Relaxed surfaces of Bi2GeTe4 (R-3m)

Miller indices refer to the conventional cell with roughly a = 4.3 Å, c = 41.2 Å. A slab's termination, or an adsorbate's site, needn't be the most stable one. Unless it was free, the lattice is the bulk crystal's, which may come from another functional.

A (0001) slab (Bi2GeTe4), relaxed in r2SCAN+rVV10:
7
Lattice="4.3354 0 0 -2.1677 3.7545 0 0 0 25.423" pbc="T T F"
Te 0 0 7.234
Bi 0 2.503 8.965
Te 2.168 1.252 11.059
Ge 0 0 12.712
Te 0 2.503 14.364
Bi 2.168 1.252 16.458
Te 0 0 18.189
